Relaxed crystal structures

K4Ti2(PO4)F9 (P21/c), relaxed in r2SCAN:
{"group": "P2_1/c", "cell": {"a": 5.808, "b": 10.95, "c": 20.093, "beta": 105.9}, "sites": [["K", "4e", 0.1238, 0.2417, 0.1376], ["K", "4e", 0.3404, 0.0457, 0.8302], ["K", "4e", 0.3589, 0.0418, 0.3499], ["K", "4e", 0.4588, 0.7255, 0.4854], ["Ti", "2a", 0, 0, 0], ["Ti", "2c", 0, 0, 0.5], ["Ti", "4e", 0.2845, 0.7466, 0.7559], ["P", "4e", 0.043, 0.7473, 0.0927], ["O", "4e", 0.0678, 0.6656, 0.5337], ["O", "4e", 0.1199, 0.6195, 0.073], ["O", "4e", 0.2033, 0.2502, 0.3976], ["O", "4e", 0.2391, 0.7139, 0.6591], ["F", "4e", 0.0574, 0.6321, 0.7655], ["F", "4e", 0.0576, 0.6302, 0.2409], ["F", "4e", 0.1502, 0.5373, 0.4311], ["F", "4e", 0.1747, 0.5774, 0.9454], ["F", "4e", 0.2606, 0.1002, 0.5424], ["F", "4e", 0.2919, 0.0527, 0.06], ["F", "4e", 0.3408, 0.7241, 0.3524], ["F", "4e", 0.4737, 0.127, 0.7211], ["F", "4e", 0.4734, 0.1374, 0.2405]]}

BaTiF6 (R-3m), relaxed in LDA:
{"group": "R-3m", "cell": {"a": 7.235, "c": 7.046}, "sites": [["Ba", "3b", 0, 0, 0.5], ["Ti", "3a", 0, 0, 0], ["F", "18h", 0.1178, -0.1178, 0.159]]}

SrTiF6 (R-3), relaxed in r2SCAN:
{"group": "R-3", "cell": {"a": 7.103, "c": 6.949}, "sites": [["Sr", "3a", 0, 0, 0], ["Ti", "3b", 0, 0, 0.5], ["F", "18f", 0.0798, 0.2368, 0.6639]]}
